Relaxed structures from a DFT study of an adlayer of CH3C on Ru(10-15)

They can include metastable forms and reference structures, such as a clean host or a free molecule. Learned potentials proposed many of the starting structures, and made any amorphous part.

A slab (C12H18Ru80), relaxed in rev-vdW-DF2 with the first 40 atoms held:
110
Lattice="12.5651 0 0 -1.1695 10.7792 0 0 0 25" pbc="T T F"
Ru 6.883 0.747 6
Ru 6.591 3.442 6
Ru 6.299 6.136 6
Ru 6.006 8.831 6
Ru 0.308 0.034 6.134
Ru 0.016 2.728 6.134
Ru -0.276 5.423 6.134
Ru -0.569 8.118 6.134
Ru 4.544 1.856 6.803
Ru 4.252 4.551 6.803
Ru 3.96 7.246 6.803
Ru 3.667 9.941 6.803
Ru 10.535 1.143 6.937
Ru 10.242 3.838 6.937
Ru 9.95 6.533 6.937
Ru 9.657 9.227 6.937
Ru 2.498 0.271 7.607
Ru 2.205 2.966 7.607
Ru 1.913 5.661 7.607
Ru 1.621 8.355 7.607
Ru 8.196 2.252 7.741
Ru 7.903 4.947 7.741
Ru 7.611 7.642 7.741
Ru 7.318 10.337 7.741
Ru 0.159 1.381 8.411
Ru -0.134 4.075 8.411
Ru -0.426 6.77 8.411
Ru -0.718 9.465 8.411
Ru 6.149 0.667 8.544
Ru 5.857 3.362 8.544
Ru 5.564 6.057 8.544
Ru 5.272 8.752 8.544
Ru 10.385 2.49 9.214
Ru 10.092 5.185 9.214
Ru 9.8 7.88 9.214
Ru 9.508 10.574 9.214
Ru 3.81 1.777 9.348
Ru 3.518 4.471 9.348
Ru 3.225 7.166 9.348
Ru 2.933 9.861 9.348
Ru 8.354 0.905 9.993
Ru 8.049 3.601 9.988
Ru 7.769 6.295 9.993
Ru 7.465 8.99 9.988
Ru 1.754 0.175 10.128
Ru 1.473 2.904 10.137
Ru 1.169 5.564 10.128
Ru 0.889 8.293 10.137
Ru 6.003 2.028 10.794
Ru 5.714 4.698 10.791
Ru 5.419 7.418 10.794
Ru 5.13 10.088 10.791
Ru 11.996 1.302 10.922
Ru 11.673 3.992 10.944
Ru 11.411 6.691 10.922
Ru 11.088 9.382 10.944
Ru 3.865 0.429 11.599
Ru 3.631 3.111 11.644
Ru 3.28 5.818 11.599
Ru 3.046 8.501 11.644
Ru 9.635 2.399 11.764
Ru 9.339 5.112 11.771
Ru 9.05 7.788 11.764
Ru 8.754 10.501 11.771
Ru 1.611 1.538 12.31
Ru 1.026 6.928 12.31
Ru 1.413 4.247 12.384
Ru 0.828 9.636 12.384
Ru 7.549 0.821 12.451
Ru 6.964 6.21 12.451
Ru 7.235 3.511 12.555
Ru 6.65 8.9 12.555
Ru 12.129 0.001 13.164
Ru 11.842 2.596 13.164
Ru 11.545 5.391 13.164
Ru 11.258 7.986 13.164
Ru 5.353 1.907 13.275
Ru 5.037 4.661 13.259
Ru 4.769 7.296 13.276
Ru 4.451 10.05 13.258
C 10.344 1.122 13.389
C 9.761 6.511 13.39
C 0.295 4.112 14.043
C -0.29 9.503 14.043
C 6.155 3.407 14.364
C 5.571 8.797 14.364
H 8.551 0.928 14.638
H 7.972 6.323 14.645
C 9.657 1.051 14.743
C 9.078 6.441 14.746
H 10.012 0.19 15.338
H 9.811 1.976 15.329
H 9.432 5.577 15.338
H 9.239 7.364 15.333
C 0.744 4.16 15.479
C 0.156 9.549 15.48
H 1.441 3.334 15.698
H 1.258 5.111 15.698
H 0.855 8.724 15.699
H 0.669 10.501 15.7
C 6.554 3.448 15.805
C 5.969 8.841 15.805
H 7.07 4.393 16.049
H 6.686 8.039 16.05
H 7.232 2.616 16.06
H 6.439 9.806 16.06
H -0.115 4.072 16.169
H -0.703 9.459 16.168
H 5.669 3.372 16.46
H 5.089 8.714 16.46

A slab (C12H18Ru80), relaxed in rev-vdW-DF2 with the first 40 atoms held:
110
Lattice="12.5651 0 0 -1.1695 10.7792 0 0 0 25" pbc="T T F"
Ru 6.883 0.747 6
Ru 6.591 3.442 6
Ru 6.299 6.136 6
Ru 6.006 8.831 6
Ru 0.308 0.034 6.134
Ru 0.016 2.728 6.134
Ru -0.276 5.423 6.134
Ru -0.569 8.118 6.134
Ru 4.544 1.856 6.803
Ru 4.252 4.551 6.803
Ru 3.96 7.246 6.803
Ru 3.667 9.941 6.803
Ru 10.535 1.143 6.937
Ru 10.242 3.838 6.937
Ru 9.95 6.533 6.937
Ru 9.657 9.227 6.937
Ru 2.498 0.271 7.607
Ru 2.205 2.966 7.607
Ru 1.913 5.661 7.607
Ru 1.621 8.355 7.607
Ru 8.196 2.252 7.741
Ru 7.903 4.947 7.741
Ru 7.611 7.642 7.741
Ru 7.318 10.337 7.741
Ru 0.159 1.381 8.411
Ru -0.134 4.075 8.411
Ru -0.426 6.77 8.411
Ru -0.718 9.465 8.411
Ru 6.149 0.667 8.544
Ru 5.857 3.362 8.544
Ru 5.564 6.057 8.544
Ru 5.272 8.752 8.544
Ru 10.385 2.49 9.214
Ru 10.092 5.185 9.214
Ru 9.8 7.88 9.214
Ru 9.508 10.574 9.214
Ru 3.81 1.777 9.348
Ru 3.518 4.471 9.348
Ru 3.225 7.166 9.348
Ru 2.933 9.861 9.348
Ru 8.354 0.905 9.993
Ru 8.049 3.601 9.988
Ru 7.769 6.295 9.993
Ru 7.465 8.99 9.988
Ru 1.754 0.175 10.128
Ru 1.473 2.904 10.137
Ru 1.169 5.564 10.128
Ru 0.888 8.293 10.137
Ru 6.003 2.028 10.794
Ru 5.714 4.698 10.79
Ru 5.419 7.418 10.794
Ru 5.13 10.088 10.79
Ru 11.996 1.302 10.922
Ru 11.673 3.992 10.944
Ru 11.411 6.691 10.922
Ru 11.088 9.381 10.944
Ru 3.865 0.429 11.599
Ru 3.631 3.111 11.644
Ru 3.28 5.819 11.599
Ru 3.046 8.501 11.644
Ru 9.634 2.398 11.764
Ru 9.339 5.112 11.771
Ru 9.05 7.788 11.764
Ru 8.754 10.501 11.771
Ru 1.611 1.538 12.31
Ru 1.026 6.928 12.31
Ru 1.413 4.247 12.384
Ru 0.828 9.637 12.384
Ru 7.549 0.821 12.451
Ru 6.964 6.21 12.451
Ru 7.234 3.511 12.555
Ru 6.65 8.9 12.555
Ru 12.129 0.002 13.164
Ru 11.842 2.596 13.164
Ru 11.544 5.391 13.164
Ru 11.258 7.986 13.164
Ru 5.353 1.907 13.276
Ru 5.036 4.661 13.258
Ru 4.769 7.296 13.276
Ru 4.451 10.05 13.258
C 10.344 1.122 13.389
C 9.759 6.511 13.389
C 0.294 4.114 14.043
C -0.291 9.503 14.043
C 6.155 3.408 14.364
C 5.57 8.797 14.364
H 8.553 0.924 14.64
H 7.968 6.311 14.64
C 9.658 1.051 14.744
C 9.073 6.441 14.744
H 10.015 0.191 15.339
H 9.811 1.977 15.329
H 9.432 5.582 15.34
H 9.224 7.367 15.328
C 0.742 4.162 15.479
C 0.157 9.552 15.479
H 1.456 3.349 15.693
H 1.236 5.122 15.704
H 0.862 8.732 15.697
H 0.662 10.507 15.7
C 6.553 3.448 15.805
C 5.969 8.838 15.805
H 7.237 2.621 16.059
H 7.06 4.396 16.053
H 6.659 8.015 16.056
H 6.47 9.789 16.055
H -0.115 4.051 16.168
H -0.701 9.454 16.168
H 5.668 3.363 16.459
H 5.085 8.746 16.459

A slab (C12H18Ru80), relaxed in rev-vdW-DF2 with the first 40 atoms held:
110
Lattice="12.5651 0 0 -1.1695 10.7792 0 0 0 25" pbc="T T F"
Ru 6.883 0.747 6
Ru 6.591 3.442 6
Ru 6.299 6.136 6
Ru 6.006 8.831 6
Ru 0.308 0.034 6.134
Ru 0.016 2.728 6.134
Ru -0.276 5.423 6.134
Ru -0.569 8.118 6.134
Ru 4.544 1.856 6.803
Ru 4.252 4.551 6.803
Ru 3.96 7.246 6.803
Ru 3.667 9.941 6.803
Ru 10.535 1.143 6.937
Ru 10.242 3.838 6.937
Ru 9.95 6.533 6.937
Ru 9.657 9.227 6.937
Ru 2.498 0.271 7.607
Ru 2.205 2.966 7.607
Ru 1.913 5.661 7.607
Ru 1.621 8.355 7.607
Ru 8.196 2.252 7.741
Ru 7.903 4.947 7.741
Ru 7.611 7.642 7.741
Ru 7.318 10.337 7.741
Ru 0.159 1.381 8.411
Ru -0.134 4.075 8.411
Ru -0.426 6.77 8.411
Ru -0.718 9.465 8.411
Ru 6.149 0.667 8.544
Ru 5.857 3.362 8.544
Ru 5.564 6.057 8.544
Ru 5.272 8.752 8.544
Ru 10.385 2.49 9.214
Ru 10.092 5.185 9.214
Ru 9.8 7.88 9.214
Ru 9.508 10.574 9.214
Ru 3.81 1.777 9.348
Ru 3.518 4.471 9.348
Ru 3.225 7.166 9.348
Ru 2.933 9.861 9.348
Ru 8.352 0.905 9.993
Ru 8.053 3.601 9.993
Ru 7.767 6.294 9.993
Ru 7.468 8.991 9.993
Ru 1.754 0.175 10.127
Ru 1.473 2.904 10.136
Ru 1.169 5.564 10.127
Ru 0.888 8.294 10.136
Ru 6.004 2.029 10.791
Ru 5.716 4.698 10.788
Ru 5.419 7.419 10.791
Ru 5.131 10.087 10.788
Ru 11.992 1.301 10.917
Ru 11.673 3.991 10.946
Ru 11.407 6.691 10.917
Ru 11.088 9.381 10.946
Ru 3.865 0.432 11.599
Ru 3.632 3.11 11.643
Ru 3.28 5.821 11.599
Ru 3.048 8.499 11.643
Ru 9.631 2.391 11.77
Ru 9.334 5.117 11.778
Ru 9.047 7.781 11.77
Ru 8.749 10.507 11.778
Ru 1.61 1.538 12.306
Ru 1.026 6.928 12.306
Ru 7.548 0.82 12.445
Ru 1.419 4.248 12.382
Ru 6.963 6.211 12.445
Ru 0.835 9.638 12.38
Ru 7.235 3.511 12.56
Ru 6.65 8.901 12.56
Ru 11.845 2.606 13.159
Ru 11.548 5.383 13.159
Ru 11.262 7.996 13.16
Ru 10.964 10.772 13.159
Ru 5.356 1.901 13.273
Ru 5.035 4.664 13.254
Ru 4.771 7.291 13.273
Ru 4.45 10.053 13.255
C 10.375 1.123 13.411
C 9.79 6.516 13.411
C 0.302 4.116 14.042
C -0.279 9.506 14.041
C 6.133 3.406 14.368
C 5.548 8.796 14.368
C 9.761 1.056 14.806
C 9.176 6.453 14.806
H 9.247 0.093 14.967
H 9.035 1.872 14.962
H 8.634 5.504 14.959
H 8.474 7.289 14.97
C 0.745 4.168 15.48
C 0.176 9.561 15.475
H 10.536 1.148 15.592
H 9.955 6.518 15.591
H 1.44 3.342 15.706
H 1.262 5.117 15.697
H 0.883 8.742 15.692
H 0.685 10.516 15.688
C 6.482 3.438 15.823
C 5.897 8.828 15.823
H 7.158 2.611 16.098
H 6.975 4.386 16.099
H 6.579 8.005 16.096
H 6.383 9.779 16.1
H -0.117 4.084 16.166
H -0.677 9.467 16.17
H 5.573 3.345 16.443
H 4.99 8.728 16.444

A slab (C12H18Ru80), relaxed in rev-vdW-DF2 with the first 40 atoms held:
110
Lattice="12.5651 0 0 -1.1695 10.7792 0 0 0 25" pbc="T T F"
Ru 6.883 0.747 6
Ru 6.591 3.442 6
Ru 6.299 6.136 6
Ru 6.006 8.831 6
Ru 0.308 0.034 6.134
Ru 0.016 2.728 6.134
Ru -0.276 5.423 6.134
Ru -0.569 8.118 6.134
Ru 4.544 1.856 6.803
Ru 4.252 4.551 6.803
Ru 3.96 7.246 6.803
Ru 3.667 9.941 6.803
Ru 10.535 1.143 6.937
Ru 10.242 3.838 6.937
Ru 9.95 6.533 6.937
Ru 9.657 9.227 6.937
Ru 2.498 0.271 7.607
Ru 2.205 2.966 7.607
Ru 1.913 5.661 7.607
Ru 1.621 8.355 7.607
Ru 8.196 2.252 7.741
Ru 7.903 4.947 7.741
Ru 7.611 7.642 7.741
Ru 7.318 10.337 7.741
Ru 0.159 1.381 8.411
Ru -0.134 4.075 8.411
Ru -0.426 6.77 8.411
Ru -0.718 9.465 8.411
Ru 6.149 0.667 8.544
Ru 5.857 3.362 8.544
Ru 5.564 6.057 8.544
Ru 5.272 8.752 8.544
Ru 10.385 2.49 9.214
Ru 10.092 5.185 9.214
Ru 9.8 7.88 9.214
Ru 9.508 10.574 9.214
Ru 3.81 1.777 9.348
Ru 3.518 4.471 9.348
Ru 3.225 7.166 9.348
Ru 2.933 9.861 9.348
Ru 8.354 0.905 9.993
Ru 8.049 3.601 9.988
Ru 7.769 6.295 9.993
Ru 7.464 8.99 9.988
Ru 1.754 0.175 10.128
Ru 1.473 2.904 10.137
Ru 1.169 5.564 10.128
Ru 0.888 8.293 10.137
Ru 6.003 2.028 10.794
Ru 5.714 4.698 10.79
Ru 5.418 7.418 10.794
Ru 5.13 10.088 10.79
Ru 11.996 1.302 10.922
Ru 11.673 3.992 10.944
Ru 11.411 6.691 10.922
Ru 11.088 9.381 10.944
Ru 3.865 0.429 11.599
Ru 3.631 3.111 11.644
Ru 3.28 5.819 11.599
Ru 3.046 8.501 11.644
Ru 9.634 2.398 11.764
Ru 9.339 5.112 11.771
Ru 9.05 7.788 11.764
Ru 8.754 10.501 11.771
Ru 1.611 1.538 12.31
Ru 1.026 6.928 12.31
Ru 1.412 4.247 12.384
Ru 0.828 9.636 12.384
Ru 7.549 0.821 12.451
Ru 6.964 6.211 12.451
Ru 7.235 3.511 12.555
Ru 6.65 8.901 12.555
Ru 12.129 0.002 13.164
Ru 11.842 2.596 13.165
Ru 11.544 5.392 13.164
Ru 11.257 7.986 13.165
Ru 5.354 1.907 13.276
Ru 5.036 4.661 13.258
Ru 4.769 7.296 13.276
Ru 4.451 10.05 13.258
C 10.344 1.121 13.389
C 9.759 6.511 13.389
C 0.293 4.114 14.043
C -0.292 9.504 14.043
C 6.155 3.408 14.364
C 5.571 8.798 14.364
H 8.552 0.931 14.64
H 7.966 6.321 14.64
C 9.658 1.047 14.744
C 9.072 6.439 14.744
H 10.008 0.18 15.332
H 9.819 1.968 15.335
H 9.423 5.573 15.334
H 9.233 7.36 15.333
C 0.74 4.164 15.479
C 0.155 9.556 15.479
H 1.417 3.323 15.708
H 1.277 5.104 15.69
H 0.789 8.688 15.724
H 0.736 10.473 15.675
C 6.555 3.45 15.804
C 5.969 8.839 15.805
H 7.271 2.647 16.048
H 7.026 4.414 16.062
H 6.672 8.026 16.053
H 6.455 9.797 16.059
H -0.121 4.103 16.168
H -0.71 9.55 16.167
H 5.675 3.324 16.459
H 5.086 8.73 16.459

A slab (C16H24Ru80), relaxed in rev-vdW-DF2 with the first 40 atoms held:
120
Lattice="12.5651 0 0 -1.1695 10.7792 0 0 0 25" pbc="T T F"
Ru 6.883 0.747 6
Ru 6.591 3.442 6
Ru 6.299 6.136 6
Ru 6.006 8.831 6
Ru 0.308 0.034 6.134
Ru 0.016 2.728 6.134
Ru -0.276 5.423 6.134
Ru -0.569 8.118 6.134
Ru 4.544 1.856 6.803
Ru 4.252 4.551 6.803
Ru 3.96 7.246 6.803
Ru 3.667 9.941 6.803
Ru 10.535 1.143 6.937
Ru 10.242 3.838 6.937
Ru 9.95 6.533 6.937
Ru 9.657 9.227 6.937
Ru 2.498 0.271 7.607
Ru 2.205 2.966 7.607
Ru 1.913 5.661 7.607
Ru 1.621 8.355 7.607
Ru 8.196 2.252 7.741
Ru 7.903 4.947 7.741
Ru 7.611 7.642 7.741
Ru 7.318 10.337 7.741
Ru 0.159 1.381 8.411
Ru -0.134 4.075 8.411
Ru -0.426 6.77 8.411
Ru -0.718 9.465 8.411
Ru 6.149 0.667 8.544
Ru 5.857 3.362 8.544
Ru 5.564 6.057 8.544
Ru 5.272 8.752 8.544
Ru 10.385 2.49 9.214
Ru 10.092 5.185 9.214
Ru 9.8 7.88 9.214
Ru 9.508 10.574 9.214
Ru 3.81 1.777 9.348
Ru 3.518 4.471 9.348
Ru 3.225 7.166 9.348
Ru 2.933 9.861 9.348
Ru 8.351 0.906 10.004
Ru 8.042 3.6 9.979
Ru 7.766 6.295 10.004
Ru 7.457 8.99 9.979
Ru 1.754 0.174 10.132
Ru 1.466 2.901 10.136
Ru 1.169 5.564 10.132
Ru 0.881 8.29 10.136
Ru 6.008 2.032 10.792
Ru 5.72 4.695 10.792
Ru 5.424 7.421 10.792
Ru 5.135 10.085 10.792
Ru 11.997 1.302 10.92
Ru 11.679 3.995 10.938
Ru 11.412 6.692 10.92
Ru 11.094 9.384 10.938
Ru 3.873 0.424 11.579
Ru 3.609 3.111 11.639
Ru 3.288 5.814 11.579
Ru 3.024 8.5 11.639
Ru 9.619 2.399 11.764
Ru 9.326 5.11 11.768
Ru 9.034 7.789 11.764
Ru 8.741 10.499 11.768
Ru 1.602 1.535 12.315
Ru 1.017 6.925 12.315
Ru 7.593 0.824 12.448
Ru 1.403 4.245 12.385
Ru 7.008 6.214 12.448
Ru 0.818 9.634 12.385
Ru 7.264 3.516 12.608
Ru 6.679 8.906 12.608
Ru 12.121 0.001 13.161
Ru 11.83 2.597 13.163
Ru 11.536 5.391 13.161
Ru 11.245 7.986 13.162
Ru 5.29 1.977 13.329
Ru 4.999 4.581 13.321
Ru 4.706 7.366 13.329
Ru 4.413 9.97 13.321
C 10.339 1.121 13.39
C 9.754 6.51 13.39
C 0.281 4.114 14.044
C -0.305 9.503 14.044
C 6.268 3.41 14.399
C 5.684 8.8 14.399
C 5.18 0.558 14.63
H 8.524 0.924 14.615
C 4.599 5.948 14.631
H 7.939 6.314 14.614
C 9.631 1.046 14.732
C 9.046 6.436 14.732
H 9.976 0.18 15.327
H 9.778 1.968 15.323
H 9.39 5.57 15.326
H 9.193 7.358 15.323
C 0.732 4.159 15.479
C 0.145 9.548 15.48
H 1.536 3.423 15.658
H 1.116 5.159 15.74
H 0.944 8.808 15.66
H 0.534 10.547 15.74
C 6.788 3.469 15.795
C 6.204 8.86 15.795
H 7.505 2.653 15.992
H 7.307 4.423 15.992
H 6.923 8.046 15.991
H 6.719 9.815 15.992
C 4.82 0.515 16.07
C 4.243 5.905 16.072
H -0.1 3.925 16.168
H -0.689 9.319 16.167
H 4.122 1.325 16.342
H 3.549 6.718 16.347
H 3.794 4.939 16.359
H 3.204 10.327 16.356
H 5.968 3.376 16.528
H 5.383 8.765 16.529
H 5.737 0.65 16.673
H 5.163 6.037 16.672

A slab (C16H24Ru80), relaxed in rev-vdW-DF2 with the first 40 atoms held:
120
Lattice="12.5651 0 0 -1.1695 10.7792 0 0 0 25" pbc="T T F"
Ru 6.883 0.747 6
Ru 6.591 3.442 6
Ru 6.299 6.136 6
Ru 6.006 8.831 6
Ru 0.308 0.034 6.134
Ru 0.016 2.728 6.134
Ru -0.276 5.423 6.134
Ru -0.569 8.118 6.134
Ru 4.544 1.856 6.803
Ru 4.252 4.551 6.803
Ru 3.96 7.246 6.803
Ru 3.667 9.941 6.803
Ru 10.535 1.143 6.937
Ru 10.242 3.838 6.937
Ru 9.95 6.533 6.937
Ru 9.657 9.227 6.937
Ru 2.498 0.271 7.607
Ru 2.205 2.966 7.607
Ru 1.913 5.661 7.607
Ru 1.621 8.355 7.607
Ru 8.196 2.252 7.741
Ru 7.903 4.947 7.741
Ru 7.611 7.642 7.741
Ru 7.318 10.337 7.741
Ru 0.159 1.381 8.411
Ru -0.134 4.075 8.411
Ru -0.426 6.77 8.411
Ru -0.718 9.465 8.411
Ru 6.149 0.667 8.544
Ru 5.857 3.362 8.544
Ru 5.564 6.057 8.544
Ru 5.272 8.752 8.544
Ru 10.385 2.49 9.214
Ru 10.092 5.185 9.214
Ru 9.8 7.88 9.214
Ru 9.508 10.574 9.214
Ru 3.81 1.777 9.348
Ru 3.518 4.471 9.348
Ru 3.225 7.166 9.348
Ru 2.933 9.861 9.348
Ru 8.347 0.905 9.987
Ru 8.042 3.606 9.98
Ru 7.774 6.296 10.009
Ru 7.458 8.985 9.981
Ru 1.75 0.182 10.136
Ru 1.47 2.894 10.141
Ru 1.163 5.566 10.118
Ru 0.875 8.289 10.127
Ru 6.004 2.035 10.792
Ru 5.714 4.699 10.793
Ru 5.418 7.414 10.794
Ru 5.132 10.083 10.789
Ru 11.988 1.3 10.912
Ru 11.675 3.995 10.949
Ru 11.409 6.691 10.926
Ru 11.088 9.381 10.949
Ru 3.866 0.424 11.589
Ru 3.618 3.11 11.637
Ru 3.29 5.816 11.583
Ru 3.033 8.505 11.635
Ru 9.607 2.396 11.747
Ru 9.344 5.112 11.769
Ru 9.053 7.789 11.764
Ru 8.727 10.5 11.751
Ru 1.593 1.532 12.316
Ru 7.543 0.819 12.448
Ru 1.409 4.216 12.39
Ru 1.089 6.931 12.361
Ru 0.816 9.666 12.397
Ru 6.992 6.213 12.465
Ru 7.247 3.511 12.577
Ru 6.659 8.905 12.577
Ru 11.799 2.599 13.146
Ru 10.916 10.773 13.145
Ru 5.32 1.946 13.26
Ru 5.023 4.599 13.34
Ru 11.614 5.388 13.257
C 9.748 6.51 13.345
Ru 4.732 7.363 13.345
Ru 11.323 8.006 13.257
Ru 4.431 10.015 13.252
C 10.32 1.123 13.383
C 0.313 3.984 14.079
C -0.307 9.64 14.082
C 0.179 6.837 14.151
C 6.252 3.321 14.383
C 5.641 8.89 14.384
H 8.527 0.934 14.629
H 7.929 6.327 14.576
C 9.634 1.048 14.736
C 4.766 5.968 14.674
C 9.039 6.44 14.687
H 9.98 0.176 15.321
H 9.796 1.967 15.328
H 9.38 5.571 15.28
H 9.197 7.362 15.277
C 0.968 6.924 15.417
C 0.801 3.736 15.484
H 1.697 6.103 15.475
H 1.543 7.861 15.457
C 0.101 9.988 15.49
H 1.884 3.928 15.578
H 1.199 10.019 15.601
H 0.897 0.214 15.755
H 0.644 2.677 15.758
C 6.751 3.326 15.789
C 6.129 8.997 15.79
H 7.459 2.499 15.965
H 7.272 4.27 16.03
H 6.859 8.202 16.028
H 6.619 9.968 15.97
C 4.581 5.951 16.147
H 0.266 4.356 16.221
H -0.307 9.273 16.223
H 0.318 6.875 16.311
H 5.919 3.209 16.505
H 4.136 5.003 16.495
H 3.954 6.789 16.494
H 5.293 8.91 16.507
H 5.566 6.051 16.64

A slab (C16H24Ru80), relaxed in rev-vdW-DF2 with the first 40 atoms held:
120
Lattice="12.5651 0 0 -1.1695 10.7792 0 0 0 25" pbc="T T F"
Ru 6.883 0.747 6
Ru 6.591 3.442 6
Ru 6.299 6.136 6
Ru 6.006 8.831 6
Ru 0.308 0.034 6.134
Ru 0.016 2.728 6.134
Ru -0.276 5.423 6.134
Ru -0.569 8.118 6.134
Ru 4.544 1.856 6.803
Ru 4.252 4.551 6.803
Ru 3.96 7.246 6.803
Ru 3.667 9.941 6.803
Ru 10.535 1.143 6.937
Ru 10.242 3.838 6.937
Ru 9.95 6.533 6.937
Ru 9.657 9.227 6.937
Ru 2.498 0.271 7.607
Ru 2.205 2.966 7.607
Ru 1.913 5.661 7.607
Ru 1.621 8.355 7.607
Ru 8.196 2.252 7.741
Ru 7.903 4.947 7.741
Ru 7.611 7.642 7.741
Ru 7.318 10.337 7.741
Ru 0.159 1.381 8.411
Ru -0.134 4.075 8.411
Ru -0.426 6.77 8.411
Ru -0.718 9.465 8.411
Ru 6.149 0.667 8.544
Ru 5.857 3.362 8.544
Ru 5.564 6.057 8.544
Ru 5.272 8.752 8.544
Ru 10.385 2.49 9.214
Ru 10.092 5.185 9.214
Ru 9.8 7.88 9.214
Ru 9.508 10.574 9.214
Ru 3.81 1.777 9.348
Ru 3.518 4.471 9.348
Ru 3.225 7.166 9.348
Ru 2.933 9.861 9.348
Ru 8.334 0.905 9.979
Ru 8.058 3.6 10.004
Ru 7.75 6.295 9.978
Ru 7.473 8.99 10.004
Ru 1.758 0.206 10.136
Ru 1.461 2.869 10.132
Ru 1.173 5.595 10.136
Ru 0.877 8.259 10.132
Ru 6.012 2 10.792
Ru 5.716 4.727 10.792
Ru 5.428 7.39 10.792
Ru 5.131 10.116 10.792
Ru 11.971 1.3 10.938
Ru 11.704 3.997 10.92
Ru 11.386 6.689 10.938
Ru 11.12 9.387 10.92
Ru 3.901 0.415 11.639
Ru 3.579 3.119 11.579
Ru 3.317 5.806 11.639
Ru 2.996 8.509 11.579
Ru 9.618 2.415 11.768
Ru 9.327 5.094 11.764
Ru 9.033 7.804 11.768
Ru 8.742 10.483 11.764
Ru 1.309 4.23 12.315
Ru 0.725 9.619 12.315
Ru 1.695 1.55 12.386
Ru 7.301 3.519 12.448
Ru 1.111 6.939 12.385
Ru 6.716 8.909 12.448
Ru 7.556 0.822 12.608
Ru 6.972 6.211 12.608
Ru 11.828 2.696 13.162
Ru 11.537 5.292 13.163
Ru 11.244 8.085 13.161
Ru 10.951 10.68 13.162
Ru 5.288 1.884 13.32
Ru 4.995 4.673 13.327
Ru 4.707 7.276 13.322
Ru 4.414 10.061 13.33
C 10.046 3.816 13.39
C 9.461 9.204 13.39
C 0.571 1.418 14.044
C -0.011 6.809 14.043
C 6.559 0.719 14.399
C 5.976 6.102 14.398
C 4.868 3.251 14.623
H 8.23 3.618 14.612
C 4.313 8.643 14.633
H 7.646 9.009 14.615
C 9.337 3.741 14.731
C 8.753 9.13 14.732
H 9.681 2.875 15.326
H 9.483 4.663 15.322
H 9.097 8.265 15.327
H 8.901 10.053 15.323
C 1.016 1.455 15.481
C 0.441 6.856 15.479
H 1.853 0.755 15.647
H 1.234 6.11 15.662
H 0.84 7.853 15.732
C 7.076 0.783 15.797
H 1.35 2.467 15.765
C 6.495 6.155 15.796
H 7.587 1.742 15.992
H 7.209 5.337 15.99
H 7.016 7.107 15.996
H 6.628 10.752 15.996
C 4.481 3.206 16.056
C 3.964 8.6 16.076
H 0.194 1.166 16.162
H -0.393 6.64 16.169
H 4.04 2.235 16.336
H 3.769 4.01 16.312
H 3.517 7.634 16.365
H 3.271 9.412 16.354
H 6.254 0.688 16.528
H 5.673 6.064 16.527
H 5.385 3.354 16.676
H 4.887 8.732 16.672

A slab (C16H24Ru80), relaxed in rev-vdW-DF2 with the first 40 atoms held:
120
Lattice="12.5651 0 0 -1.1695 10.7792 0 0 0 25" pbc="T T F"
Ru 6.883 0.747 6
Ru 6.591 3.442 6
Ru 6.299 6.136 6
Ru 6.006 8.831 6
Ru 0.308 0.034 6.134
Ru 0.016 2.728 6.134
Ru -0.276 5.423 6.134
Ru -0.569 8.118 6.134
Ru 4.544 1.856 6.803
Ru 4.252 4.551 6.803
Ru 3.96 7.246 6.803
Ru 3.667 9.941 6.803
Ru 10.535 1.143 6.937
Ru 10.242 3.838 6.937
Ru 9.95 6.533 6.937
Ru 9.657 9.227 6.937
Ru 2.498 0.271 7.607
Ru 2.205 2.966 7.607
Ru 1.913 5.661 7.607
Ru 1.621 8.355 7.607
Ru 8.196 2.252 7.741
Ru 7.903 4.947 7.741
Ru 7.611 7.642 7.741
Ru 7.318 10.337 7.741
Ru 0.159 1.381 8.411
Ru -0.134 4.075 8.411
Ru -0.426 6.77 8.411
Ru -0.718 9.465 8.411
Ru 6.149 0.667 8.544
Ru 5.857 3.362 8.544
Ru 5.564 6.057 8.544
Ru 5.272 8.752 8.544
Ru 10.385 2.49 9.214
Ru 10.092 5.185 9.214
Ru 9.8 7.88 9.214
Ru 9.508 10.574 9.214
Ru 3.81 1.777 9.348
Ru 3.518 4.471 9.348
Ru 3.225 7.166 9.348
Ru 2.933 9.861 9.348
Ru 8.35 0.906 10.004
Ru 8.042 3.6 9.979
Ru 7.766 6.295 10.004
Ru 7.457 8.99 9.978
Ru 1.754 0.174 10.132
Ru 1.465 2.901 10.136
Ru 1.169 5.564 10.132
Ru 0.881 8.29 10.136
Ru 6.008 2.032 10.792
Ru 5.72 4.695 10.791
Ru 5.424 7.421 10.791
Ru 5.135 10.085 10.792
Ru 11.996 1.302 10.92
Ru 11.679 3.994 10.938
Ru 11.412 6.692 10.92
Ru 11.094 9.384 10.938
Ru 3.872 0.424 11.579
Ru 3.609 3.111 11.639
Ru 3.288 5.814 11.579
Ru 3.024 8.5 11.639
Ru 9.619 2.399 11.764
Ru 9.326 5.11 11.768
Ru 9.034 7.789 11.764
Ru 8.741 10.499 11.768
Ru 1.602 1.535 12.315
Ru 1.017 6.925 12.315
Ru 7.593 0.824 12.449
Ru 1.403 4.245 12.385
Ru 7.008 6.214 12.448
Ru 0.818 9.634 12.385
Ru 7.264 3.517 12.608
Ru 6.679 8.906 12.608
Ru 12.121 0.002 13.161
Ru 11.829 2.596 13.163
Ru 11.536 5.391 13.161
Ru 11.245 7.986 13.162
Ru 5.29 1.977 13.328
Ru 4.998 4.58 13.321
Ru 4.705 7.367 13.329
Ru 4.413 9.97 13.321
C 10.338 1.12 13.39
C 9.754 6.51 13.39
C 0.28 4.113 14.044
C -0.305 9.504 14.044
C 6.268 3.41 14.398
C 5.683 8.801 14.399
C 5.178 0.558 14.629
H 8.522 0.928 14.613
C 4.595 5.947 14.63
H 7.94 6.315 14.615
C 9.629 1.046 14.731
C 9.046 6.436 14.732
H 9.97 0.177 15.324
H 9.779 1.966 15.324
H 9.39 5.57 15.326
H 9.194 7.358 15.323
C 0.729 4.157 15.48
C 0.143 9.548 15.48
H 1.542 3.431 15.656
H 1.098 5.162 15.747
H 0.944 8.809 15.661
H 0.53 10.548 15.741
C 6.788 3.468 15.795
C 6.203 8.86 15.795
H 7.504 2.652 15.992
H 7.307 4.422 15.992
H 6.924 8.049 15.991
H 6.716 9.817 15.993
C 4.814 0.514 16.068
C 4.233 5.903 16.07
H -0.1 3.908 16.166
H -0.691 9.318 16.167
H 4.116 1.325 16.338
H 3.531 6.711 16.34
H 3.791 4.934 16.356
H 3.198 10.327 16.353
H 5.967 3.377 16.528
H 5.383 8.763 16.528
H 5.731 0.65 16.673
H 5.149 6.044 16.674
